Relaxed structures: amorphous SiO2/HfO2 with an oxide layer of 75% P and 25% Tl

Each slab has the added oxide between SiO2 below and HfO2 above. Learned potentials melted, quenched and relaxed it. DFT then relaxed only its middle, for up to 12 steps.

A slab (Hf24O112P6Si24Tl2), relaxed in r2SCAN:
168
Lattice="10.5 0 0 0 10.5 0 0 0 30" pbc="T T F"
O 4.05 3.231 5.231
O 6.595 4.036 5.304
O 1.349 4.02 5.484
O 7.47 6.649 5.494
O 6.12 1.372 5.641
O 5.039 7.69 5.649
O 3.249 5.728 5.714
Si 5.555 2.891 5.816
O 9.084 4.483 5.902
O 6.96 9.418 5.851
Si 2.902 4.169 5.964
Si 7.578 5.099 6.068
Si 6.583 7.89 6.13
O 8.576 0.774 6.322
Si 0.034 3.964 6.468
Si 3.808 7.034 6.478
Si 7.029 0.372 6.577
O 2.605 8.134 6.588
O 0.534 10.145 6.82
O 0.008 2.388 6.856
Si 9.966 0.881 7.132
O 5.448 2.96 7.422
Si 1.488 8.949 7.473
O 2.979 3.756 7.555
O 6.995 5.216 7.603
O 0.316 5.029 7.659
O 6.71 7.757 7.755
O 4.504 6.445 7.852
O 0.514 7.755 8.029
O 6.599 0.377 8.201
Si 6.077 6.374 8.322
Si 4.164 3.02 8.379
O 2.411 9.719 8.559
O 9.461 0.794 8.662
Si 0.559 6.25 8.67
O 3.743 1.508 8.787
Si 7.052 1.506 9.439
Si 3.171 0.204 9.631
O 8.218 2.716 9.616
O 4.117 4.047 9.648
O 9.767 6.181 9.649
O 1.872 6.164 9.664
O 6.116 5.648 9.807
O 5.906 2.536 10.03
Si 9.334 0.341 10.17
O 7.717 0.34 10.407
Si 5.543 4.184 10.361
O 10.185 9.498 10.358
O 4.513 10.114 10.375
O 2.017 0.324 10.834
O 9.971 1.512 11.099
Si 8.908 2.748 11.133
O 6.484 8.467 11.123
Si 9.672 5.737 11.196
Si 1.945 6.707 11.214
O 1.872 8.318 11.217
Si 0.988 9.637 11.339
O 9.624 4.144 11.374
O 8.259 6.34 11.691
Si 5.356 9.554 11.652
O 5.541 4.461 11.94
O 0.563 6.199 11.937
O 3.359 6.391 11.979
Si 7.276 7.506 12.18
O 7.814 2.436 12.266
O 6.104 0.131 12.573
O 4.314 8.754 12.647
O 0.174 9.621 12.781
O 6.017 6.874 13.002
Si 4.402 7.174 13
O 8.376 8.43 12.995
Si 7.024 1.337 13.213
O 5.583 2.389 13.191
O 8.547 0.367 13.323
P 5.754 3.892 13.399
P 9.294 9.573 13.533
O 4.362 4.314 14.113
O 6.926 4.416 14.091
O 1.27 1.03 14.523
O 3.946 6.726 14.514
Tl 3.78 0.952 14.905
O 6.98 1.52 14.877
O 9.642 9.21 14.946
P 4.083 5.362 15.295
O 10.122 2.538 15.722
P 0.792 1.556 15.822
O 2.756 5.007 15.905
Tl 8.562 6.181 15.936
O 7.25 9.822 16.014
O 5.25 5.366 16.234
P 7.028 0.817 16.253
O 4.208 9.425 16.328
O 1.887 2.178 16.747
O 0.381 0.361 16.848
Hf 9.189 9.68 16.917
O 8.324 1.25 16.992
O 2.255 7.895 17.024
O 5.876 1.247 17.13
O 10.47 4.746 17.425
P 3.469 8.765 17.411
Hf 9.27 3.185 17.517
O 10.047 8.053 17.585
O 7.5 3.994 17.797
O 7.029 6.828 17.837
Hf 1.906 4.868 17.859
Hf 5.9 5.172 18.27
O 4.331 7.926 18.392
O 2.631 9.775 18.418
O 3.841 5.215 18.531
O 7.999 9.586 18.569
Hf 1.47 1.348 18.707
Hf 1.099 8.266 18.741
O 3.771 1.452 18.866
O 10.129 2.104 18.88
O 1.982 3.305 19.049
O 1.618 6.408 19.175
Hf 6.49 8.173 19.174
Hf 5.996 1.48 19.296
O 5.513 3.463 19.523
O 5.473 9.925 19.505
O 0.187 9.957 19.549
O 5.613 6.45 19.993
Hf 3.554 6.532 20.229
Hf 3.645 3.038 20.327
Hf 8.823 10.138 20.352
Hf 3.704 10.338 20.373
O 7.632 1.205 20.507
O 2.662 8.406 20.672
O 2.202 1.277 20.753
O 7.689 8.496 20.79
O 2.84 4.843 20.929
O 4.904 1.419 20.994
O 3.65 3.122 22.466
O 8.899 3.123 22.461
O 3.648 6.62 22.459
O 8.897 6.621 22.454
O 3.653 10.126 22.465
O 8.901 10.126 22.458
O 1.116 6.623 22.649
O 6.367 6.622 22.648
O 1.12 3.123 22.66
O 6.369 3.12 22.658
O 1.123 10.125 22.659
O 6.37 10.121 22.656
Hf 2.236 1.375 22.95
Hf 7.485 1.372 22.943
Hf 2.233 4.874 22.943
Hf 7.484 4.872 22.937
Hf 2.234 8.372 22.941
Hf 7.484 8.371 22.935
Hf 10.145 3.122 24.049
Hf 4.897 6.62 24.044
Hf 10.145 6.622 24.041
Hf 10.147 10.121 24.046
Hf 4.897 3.121 24.051
Hf 4.898 10.119 24.05
O 3.599 1.375 24.429
O 8.848 1.374 24.421
O 3.598 4.875 24.421
O 8.846 4.877 24.416
O 3.6 8.37 24.416
O 8.849 8.373 24.411
O 0.79 1.373 24.473
O 6.042 1.369 24.47
O 0.789 4.875 24.467
O 6.042 4.873 24.465
O 0.791 8.369 24.466
O 6.043 8.368 24.466

A slab (Hf24O112P6Si24Tl2), relaxed in r2SCAN:
168
Lattice="10.5 0 0 0 10.5 0 0 0 30" pbc="T T F"
O 5.556 5.339 5.253
O 2.915 6.08 5.28
O 3.831 10.454 5.293
O 4.749 7.971 5.374
O 6.627 9.704 5.397
O 1.243 9.675 5.528
O 7.293 3.114 5.806
Si 4.431 6.442 5.759
O 9.223 9.119 5.795
Si 5.069 9.499 5.833
O 1.045 4.351 5.914
O 0.517 7.113 5.912
Si 2.395 0.167 6.091
O 1.891 1.73 6.146
O 9.864 2.401 6.217
Si 1.555 5.878 6.17
Si 6.113 4.17 6.252
Si 0.204 8.68 6.304
Si 7.862 9.688 6.473
Si 0.844 2.901 6.65
O 4.822 3.277 6.724
Si 8.362 2.306 6.783
O 8.015 0.734 6.962
O 4.457 6.346 7.373
O 5.171 9.845 7.432
O 6.718 4.893 7.591
O 2.683 10.059 7.578
O 7.599 8.615 7.688
O 1.917 5.953 7.751
O 0.293 8.938 7.911
Si 4.509 2.993 8.304
O 8.348 3.036 8.254
O 0.941 3.118 8.264
Si 3.371 5.82 8.436
Si 4.021 10.445 8.413
O 3.85 1.557 8.503
Si 7.117 3.914 8.834
O 3.652 4.265 8.853
O 5.898 2.903 9.126
Si 6.795 8.425 9.096
O 5.206 8.037 9.178
Si 0.749 8.669 9.44
O 2.357 8.634 9.695
Si 0.594 3.195 9.826
O 7.577 7.227 9.836
O 10.334 4.606 9.897
O 3.452 6.433 9.913
O 0.261 7.205 9.882
O 6.965 9.823 9.889
O 4.165 10.203 10.002
Si 3.839 7.98 10.104
O 10.271 1.883 10.181
O 7.375 4.696 10.225
O 10.428 9.766 10.298
Si 0.064 5.924 10.784
O 1.756 3.333 11.03
Si 7.69 6.099 10.973
Si 9.991 0.601 11.119
Si 7.163 10.206 11.446
O 8.402 0.741 11.489
O 9.19 6.06 11.587
O 4.295 8.366 11.621
Si 4.258 10.016 11.647
O 1.336 5.66 11.798
O 5.695 0.171 12.045
O 6.856 6.452 12.326
O 7.672 8.925 12.251
O 0.367 0.634 12.439
P 1.68 4.207 12.364
O 2.912 10.358 12.414
O 2.974 4.172 13.149
O 0.587 3.802 13.319
Si 7.406 7.703 13.271
Si 1.613 0.209 13.402
O 8.89 7.388 13.897
O 2.087 1.522 14.123
Tl 8.587 4.264 14.216
O 0.988 9.436 14.248
Tl 3.461 7.532 14.343
O 6.362 8.127 14.394
Hf 2.246 3.246 15.086
Hf 10.09 8.267 15.139
O 3.636 10.046 15.389
O 0.471 2.945 15.849
O 2.909 4.794 16.241
O 7.347 6.041 16.238
O 8.671 9.036 16.155
O 3.247 1.947 16.378
O 0.105 6.746 16.351
O 4.69 7.16 16.402
Hf 6.532 7.764 16.391
P 3.718 0.505 16.507
O 9.411 1.12 16.657
O 8.841 3.551 16.776
O 5.285 0.652 16.858
P 9.966 2.51 16.931
O 6.312 2.977 16.932
Hf 3.565 6.023 17.636
Hf 7.417 4.672 17.709
P 5.978 1.76 17.768
O 3.041 10.458 17.831
P 10.356 6.624 17.907
O 2.763 7.928 17.852
Hf 8.673 10.034 17.985
O 6.942 8.711 18.149
O 5.463 5.52 18.243
O 7.227 1.024 18.315
O 0.153 2.695 18.278
O 9.098 5.861 18.261
O 10.245 8.092 18.375
O 1.084 5.904 18.521
P 3.14 9.112 18.745
O 10.306 0.126 18.885
O 5.165 2.102 18.988
O 4.548 9.036 19.267
O 7.149 4.257 19.622
O 3.404 5.545 19.8
O 2.085 9.277 19.797
O 8.477 9.266 20.051
Hf 10.446 1.94 20.166
Hf 5.491 5.326 20.277
Hf 6.478 8.974 20.26
Hf 0.062 9.07 20.323
O 8.594 2.075 20.355
Hf 6.656 2.139 20.596
Hf 1.526 5.503 20.606
O 0.604 3.789 20.902
O 5.991 0.265 20.988
O 0.455 7.133 21.005
O 5.865 7.187 20.951
O 0.361 0.3 21.203
O 5.343 3.584 21.181
O 1.727 1.975 22.731
O 6.977 1.975 22.729
O 1.728 5.475 22.733
O 6.978 5.477 22.73
O 1.731 8.97 22.735
O 6.979 8.973 22.731
O 4.45 1.983 22.924
O 9.7 1.974 22.923
O 4.449 5.486 22.926
O 9.701 5.478 22.927
O 4.45 8.98 22.926
O 9.702 8.975 22.926
Hf 0.316 0.226 23.213
Hf 5.566 0.231 23.212
Hf 0.316 3.726 23.213
Hf 5.565 3.734 23.212
Hf 0.319 7.227 23.218
Hf 5.568 7.232 23.215
Hf 2.98 1.981 24.314
Hf 8.228 1.974 24.313
Hf 2.98 5.482 24.318
Hf 8.231 5.476 24.316
Hf 2.983 8.979 24.319
Hf 8.231 8.975 24.316
O 1.685 0.231 24.688
O 4.126 0.233 24.737
O 6.933 0.229 24.687
O 9.375 0.225 24.737
O 1.684 3.732 24.688
O 4.126 3.733 24.739
O 6.934 3.73 24.687
O 9.375 3.724 24.736
O 1.689 7.226 24.694
O 4.132 7.234 24.745
O 6.939 7.227 24.689
O 9.38 7.227 24.743

A slab (Hf24O112P6Si24Tl2), relaxed in r2SCAN:
168
Lattice="10.5 0 0 0 10.5 0 0 0 30" pbc="T T F"
O 7.792 6.409 5.28
O 9.318 0.576 5.394
O 6.5 4.325 5.433
O 5.131 6.697 5.388
O 0.735 9.336 5.418
O 4.4 3.028 5.47
O 9.634 3.344 5.564
O 7.236 1.981 5.719
O 1.735 3.892 5.655
O 2.828 7.731 5.677
O 10.344 5.91 5.771
Si 6.416 5.857 5.854
Si 5.953 2.95 6.035
O 9.013 8.357 6.033
Si 8.843 1.992 6.054
Si 9.833 9.723 6.13
Si 0.259 4.372 6.174
Si 9.035 6.769 6.235
Si 2.049 9.017 6.275
Si 3.193 3.701 6.383
O 2.794 10.474 6.382
Si 3.943 6.858 6.49
O 3.531 5.275 6.864
O 3.059 2.506 7.505
O 6.294 5.914 7.484
O 9.304 1.963 7.623
O 5.747 2.725 7.624
Si 2.815 0.906 7.735
O 4.352 7.884 7.727
O 9.842 10.011 7.73
O 0.318 4.396 7.802
O 8.743 6.346 7.808
O 1.593 8.544 7.758
O 1.346 0.961 8.426
Si 10.226 0.905 8.457
O 3.918 0.04 8.62
Si 7.461 5.685 8.586
O 7.516 4.09 8.903
Si 4.165 8.924 8.988
Si 6.332 3.033 9.122
O 1.652 6.255 9.092
Si 1.585 7.869 9.201
Si 0.707 4.942 9.271
O 9.528 0.765 9.882
O 7.078 1.864 9.947
O 7.118 6.529 9.931
O 2.921 8.429 9.914
O 5.449 8.57 9.883
O 1.438 3.707 10.049
O 5.16 3.691 10.024
O 0.293 8.433 9.954
O 10.049 5.437 10.327
Si 8.224 1.105 10.797
Si 5.953 7.299 10.776
O 4.881 6.101 11.164
Si 4.758 4.477 11.391
O 7.398 10.38 11.425
Si 10.482 8.571 11.525
Si 1.742 3.54 11.649
O 3.302 3.924 11.845
O 8.921 8.379 11.764
Si 10.327 5.74 11.926
O 9.129 1.751 12.009
O 0.448 10.049 12.011
O 6.409 8.09 12.13
O 1.306 2.05 12.187
O 0.565 7.186 12.181
Si 7.655 9.103 12.408
Si 0.045 1.065 12.495
O 0.839 4.604 12.46
O 5.809 3.986 12.555
O 8.876 5.597 12.639
O 8.087 9.829 13.84
O 10.206 0.772 14.081
P 5.819 4.319 14.113
P 8.34 5.912 14.101
O 7.653 7.211 14.148
O 7.357 4.663 14.36
O 4.903 5.439 14.402
P 8.78 0.445 14.713
O 7.94 1.676 14.837
Tl 4.69 7.898 14.804
O 5.549 3.032 14.882
O 9.531 5.691 15.015
O 4.157 10.444 16.102
O 9.077 10.488 16.133
Hf 4.553 1.816 16.274
O 2.315 7.607 16.377
O 2.962 2.952 16.467
O 9.118 3.428 16.691
Tl 1.449 0.181 16.809
O 7.731 6.288 16.877
O 6.315 0.989 17.014
Hf 9.545 5.22 17.035
Hf 8.144 1.806 17.099
O 0.968 5.183 17.177
O 6.028 8.12 17.506
P 2.331 7.286 17.811
Hf 2.203 3.9 17.987
P 7.255 7.267 17.95
Hf 5.249 10.009 18.002
O 8.409 8.252 18.201
O 4.163 1.305 18.294
O 3.195 6.102 18.335
O 3.161 8.586 18.476
O 0.878 2.626 18.609
O 0.976 7.381 18.585
O 8.954 0.948 18.676
O 7.271 3.033 18.806
O 6.911 6.389 19.163
O 9.388 5.296 19.288
O 3.733 3.732 19.398
O 0.744 10.326 19.411
O 6.556 10.294 19.42
Hf 9.493 9.422 19.486
Hf 7.491 4.55 20.058
P 3.455 8.663 20.065
O 3.924 10.098 20.129
Hf 0.228 1.6 20.203
Hf 3.892 1.826 20.207
Hf 7.486 1.317 20.301
Hf 0.297 6.347 20.269
O 4.605 7.678 20.29
Hf 3.937 5.565 20.407
O 1.92 5.299 20.542
O 9.515 7.868 20.749
O 8.982 2.843 20.799
O 5.712 4.892 20.826
O 2.201 8.196 20.782
O 9.044 0.124 20.941
O 2.059 2.223 20.885
O 5.712 2.25 20.857
O 0.366 6.56 22.448
O 3.867 6.561 22.448
O 7.368 6.561 22.45
O 0.366 1.308 22.456
O 3.863 1.309 22.456
O 7.364 1.31 22.458
O 0.366 3.835 22.646
O 3.863 3.835 22.643
O 7.365 3.837 22.645
O 0.366 9.087 22.646
O 3.871 9.088 22.645
O 7.369 9.089 22.642
Hf 2.114 2.718 22.938
Hf 5.614 2.721 22.935
Hf 9.114 2.72 22.937
Hf 2.118 7.972 22.928
Hf 5.619 7.972 22.929
Hf 9.117 7.971 22.931
Hf 0.367 0.055 24.04
Hf 3.869 0.055 24.039
Hf 7.368 0.056 24.039
Hf 0.367 5.307 24.033
Hf 3.865 5.308 24.031
Hf 7.366 5.308 24.033
O 2.114 1.348 24.414
O 5.612 1.353 24.412
O 9.118 1.35 24.412
O 2.115 6.601 24.401
O 5.616 6.603 24.403
O 9.119 6.601 24.405
O 2.117 4.158 24.463
O 5.614 4.162 24.457
O 9.115 4.16 24.46
O 2.119 9.406 24.459
O 5.621 9.409 24.461
O 9.114 9.407 24.464

A slab (Hf24O112P6Si24Tl2), relaxed in r2SCAN:
168
Lattice="10.5 0 0 0 10.5 0 0 0 30" pbc="T T F"
O 3.676 7.601 5.186
O 3.082 10.198 5.319
O 5.307 5.463 5.401
O 2.122 2.226 5.482
O 2.661 4.949 5.476
O 0.123 4.007 5.677
O 5.762 9.239 5.692
Si 3.829 6.07 5.783
O 0.396 0.261 5.91
O 7.866 4.524 5.935
O 7.292 7.121 5.926
Si 4.127 9.036 5.865
O 8.884 2.026 6.035
Si 1.704 3.715 6.039
O 8.358 9.813 5.989
Si 1.979 0.696 6.058
Si 6.698 5.622 6.282
Si 9.169 3.607 6.36
Si 7.172 8.71 6.358
Si 9.377 0.523 6.488
O 3.804 6.419 7.366
O 4.008 9.13 7.481
O 1.901 3.538 7.642
O 2.336 0.606 7.653
O 6.119 5.39 7.834
O 9.402 3.874 7.945
O 7.287 8.563 7.992
O 9.405 0.626 8.115
O 8.967 6.445 8.229
Si 3.455 10.267 8.477
Si 4.685 5.792 8.557
Si 9.754 5.168 8.85
O 0.86 5.498 8.902
Si 8.414 7.812 8.903
O 4.608 0.813 9
Si 2.026 4.358 9.012
O 9.701 8.748 9.082
O 3.605 4.737 9.189
Si 9.647 10.323 9.537
O 2.938 9.351 9.7
O 5.058 6.759 9.794
O 0.644 0.184 10.146
O 1.567 3.541 10.328
O 9.201 4.718 10.287
O 7.757 7.531 10.343
Si 4.92 1.296 10.559
O 8.718 10.495 10.72
O 3.9 2.534 10.925
O 6.365 1.935 11.152
Si 3.331 9.373 11.234
Si 4.851 6.677 11.387
O 4.494 10.469 11.497
Si 0.732 0.231 11.717
O 3.751 7.865 11.749
O 4.425 5.191 11.814
Si 1.342 3.334 11.895
Si 9.093 4.64 11.872
Si 7.703 7.369 11.932
Si 4.153 3.616 12.128
O 2.058 9.82 12.148
O 1.061 1.769 12.184
O 8.631 6.115 12.332
O 6.139 7.04 12.284
O 8.041 3.552 12.405
O 0.077 4.2 12.442
O 2.648 3.704 12.815
O 8.034 8.692 12.784
Si 6.941 2.422 12.869
O 10.273 10.23 12.962
O 7.638 0.941 13.099
O 5.357 3.048 13.065
Si 8.609 10.156 13.148
Tl 3.425 8.776 14.559
O 7.043 2.742 14.656
Tl 0.467 1.749 14.768
O 8.912 6.565 14.776
O 8.746 10.013 14.886
Hf 6.299 3.539 16.099
O 4.205 3.785 16.086
P 8.522 6.251 16.124
O 1.545 10.225 16.221
O 1.709 4.571 16.26
O 7.559 5.08 16.434
O 3.661 6.209 16.466
P 3.256 4.775 16.736
O 10.193 3.187 16.847
Hf 8.8 9.615 16.781
O 10.006 5.743 16.861
O 7.986 7.459 16.951
P 0.368 4.497 17.123
O 0.128 8.447 17.312
P 1.489 9.249 17.336
O 6.881 10.125 17.297
O 2.701 8.333 17.387
O 6.372 2.065 17.451
O 9.445 0.69 17.86
P 6.299 0.728 18.182
O 3.165 4.68 18.25
O 4.879 0.326 18.593
O 0.659 4.404 18.629
O 5.57 5.792 18.62
Hf 3.579 6.859 18.565
O 1.416 9.825 18.788
Hf 10.132 2.33 18.898
O 8.556 8.796 19.035
O 8.543 3.332 19.085
O 8.668 6.213 19.124
O 5.021 8.211 19.14
O 1.994 1.984 19.181
O 1.597 6.794 19.187
Hf 6.909 7.285 19.195
O 4.585 2.85 19.393
Hf 10.222 7.487 19.403
O 7.06 0.747 19.559
P 3.287 2.335 19.94
Hf 5.255 4.775 20.389
Hf 4.892 9.794 20.411
O 10.19 0.923 20.47
Hf 8.572 4.716 20.525
Hf 1.5 5.133 20.505
O 3.526 5.916 20.489
Hf 8.579 10.174 20.47
Hf 1.539 10.482 20.617
O 3.474 1.005 20.767
O 6.779 6.129 20.796
O 10.393 3.594 20.922
O 10.326 6.15 20.908
O 6.785 8.935 20.918
O 10.354 8.914 20.904
O 3.131 9.006 20.938
O 2.92 3.444 20.976
O 6.806 3.604 21.038
O 1.532 4.743 22.619
O 5.034 4.746 22.621
O 8.523 4.744 22.622
O 1.53 9.991 22.614
O 5.03 9.994 22.609
O 8.521 9.993 22.611
O 1.534 2.214 22.808
O 5.031 2.217 22.813
O 8.529 2.218 22.811
O 1.533 7.464 22.81
O 5.036 7.464 22.813
O 8.532 7.464 22.81
Hf 3.283 3.33 23.101
Hf 6.78 3.334 23.104
Hf 10.283 3.331 23.099
Hf 3.285 8.578 23.094
Hf 6.782 8.58 23.094
Hf 10.282 8.579 23.096
Hf 1.532 0.742 24.197
Hf 5.031 0.74 24.197
Hf 8.528 0.743 24.197
Hf 1.533 5.994 24.202
Hf 5.034 5.993 24.207
Hf 8.532 5.994 24.206
O 3.28 1.886 24.627
O 6.78 1.889 24.627
O 10.283 1.887 24.62
O 3.283 4.696 24.576
O 6.78 4.697 24.584
O 10.284 4.697 24.574
O 3.283 7.138 24.625
O 6.785 7.142 24.629
O 10.283 7.14 24.625
O 3.284 9.944 24.567
O 6.777 9.947 24.569
O 10.275 9.946 24.567

A slab (Hf24O112P6Si24Tl2), relaxed in r2SCAN:
168
Lattice="10.5 0 0 0 10.5 0 0 0 30" pbc="T T F"
O 2.317 4.683 5.137
O 4.77 3.497 5.33
O 10.159 4.002 5.299
O 4.715 6.122 5.407
O 7.372 3.883 5.689
Si 3.841 4.795 5.729
O 1.594 2.268 5.911
Si 1.159 3.825 5.925
O 6.919 7.622 5.941
O 6.469 1.469 6.162
Si 6.066 3.047 6.213
O 2.811 0.039 6.283
Si 8.874 3.632 6.251
O 8.157 9.908 6.284
Si 5.41 7.195 6.417
O 8.982 2.022 6.544
O 4.389 8.449 6.485
O 9.612 7.793 6.698
Si 7.846 0.887 6.84
Si 8.081 8.376 6.825
Si 2.26 1.358 7.059
Si 3.17 9.232 7.176
O 3.602 4.779 7.328
O 1.856 8.238 7.343
O 1.033 4.197 7.512
O 8.996 4.578 7.573
O 5.712 3.369 7.785
Si 0.318 7.854 7.818
O 3.384 2.216 7.872
O 5.585 6.609 7.932
O 1.217 0.791 8.162
Si 4.162 3.597 8.271
O 7.768 0.681 8.425
Si 10.361 4.846 8.426
O 7.567 8.204 8.384
O 0.245 6.421 8.592
O 3.718 9.927 8.553
O 10.392 9.069 8.795
Si 6.373 7.427 9.083
Si 0.701 10.326 9.429
O 5.538 0.929 9.672
Si 7.095 1.359 9.715
O 5.56 8.605 9.804
Si 4.761 10.006 9.785
O 7.559 2.918 9.944
O 4.171 3.829 9.86
O 10.004 4.174 9.861
O 6.921 6.308 10.057
O 10.284 0.66 10.461
O 1.693 9.611 10.507
Si 8.761 3.684 10.802
O 7.744 0.525 10.92
O 4.047 9.992 11.223
Si 4.331 4.053 11.469
O 2.956 7.496 11.501
Si 9.148 0.964 11.551
Si 6.884 5.862 11.594
Si 2.741 9.137 11.634
O 8.161 4.87 11.721
O 9.302 2.553 11.848
O 2.977 4.952 11.774
O 5.545 5.024 11.868
O 4.535 2.635 12.245
O 0.858 6.239 12.24
P 2.308 6.273 12.293
O 6.894 7.225 12.451
O 9.057 0.226 13.001
O 6.564 0.896 13.238
O 2.492 9.51 13.206
Si 5.232 1.952 13.624
O 2.947 6.531 13.724
O 4.98 8.835 13.66
Si 6.366 8.004 13.76
P 7.766 0.204 13.97
O 7.484 9.176 14.075
O 4.132 0.833 14.154
Si 3.775 9.742 14.258
Tl 1.135 1.823 14.436
O 5.772 3.058 14.577
O 2.475 4.251 14.707
O 6.186 6.882 14.864
Tl 8.002 3.362 15.136
P 2.587 5.67 15.052
O 8.163 0.831 15.237
O 1.331 6.348 15.628
O 3.37 9.32 15.779
O 3.767 6.078 15.979
Hf 5.567 6.506 16.683
O 2.36 2.18 16.821
O 7.184 7.833 17.003
O 9.142 6.304 17.152
O 6.135 4.783 17.488
Hf 0.633 6.164 17.531
O 6.211 2.238 17.596
O 1.637 4.508 17.583
P 8.387 7.481 17.841
Hf 3.334 9.036 17.782
P 2.092 3.074 17.962
O 1.801 7.642 18.092
O 9.413 8.575 18.106
O 4.794 7.592 18.218
P 6.582 3.548 18.262
O 4.349 0.096 18.354
O 8.046 3.648 18.694
O 0.898 2.619 18.84
O 3.287 3.278 18.916
O 1.907 9.969 19.025
O 7.733 6.893 19.171
Hf 5.624 1.133 19.336
O 7.09 10.332 19.3
O 10.492 6.537 19.591
Hf 0.568 8.502 19.617
O 5.893 3.367 19.694
Hf 5.368 7.324 20.282
O 4.169 8.816 20.434
O 4.483 5.555 20.636
O 9.294 1.649 20.652
Hf 0.424 2.953 20.696
O 4.185 1.526 20.765
Hf 7.826 3.307 20.81
Hf 3.703 3.755 20.834
O 9.406 8.628 20.815
Hf 8.258 10.329 20.819
Hf 2.917 10.37 20.78
O 9.531 4.467 20.874
Hf 8.809 6.487 20.876
O 1.831 4.39 21.097
O 1.568 1.427 21.333
O 6.868 1.48 21.279
O 7.146 5.176 21.275
O 6.836 8.301 21.304
O 1.594 8.75 21.285
O 2.959 3.228 22.916
O 8.21 3.225 22.919
O 2.954 6.735 22.914
O 8.206 6.724 22.918
O 2.961 10.226 22.912
O 8.212 10.219 22.92
O 0.433 3.228 23.108
O 5.686 3.226 23.113
O 0.43 6.728 23.108
O 5.681 6.726 23.11
O 0.435 10.227 23.107
O 5.686 10.226 23.113
Hf 1.551 1.477 23.397
Hf 6.801 1.475 23.406
Hf 1.548 4.98 23.399
Hf 6.798 4.978 23.404
Hf 1.55 8.478 23.396
Hf 6.8 8.476 23.403
Hf 4.214 3.225 24.5
Hf 9.466 3.225 24.501
Hf 4.211 6.727 24.498
Hf 9.464 6.726 24.5
Hf 4.214 10.225 24.498
Hf 9.469 10.223 24.499
O 0.115 1.475 24.921
O 2.922 1.478 24.869
O 5.363 1.475 24.926
O 8.175 1.478 24.875
O 0.113 4.977 24.923
O 2.919 4.981 24.869
O 5.359 4.977 24.926
O 8.172 4.978 24.874
O 0.115 8.476 24.923
O 2.921 8.482 24.87
O 5.362 8.474 24.926
O 8.172 8.475 24.876
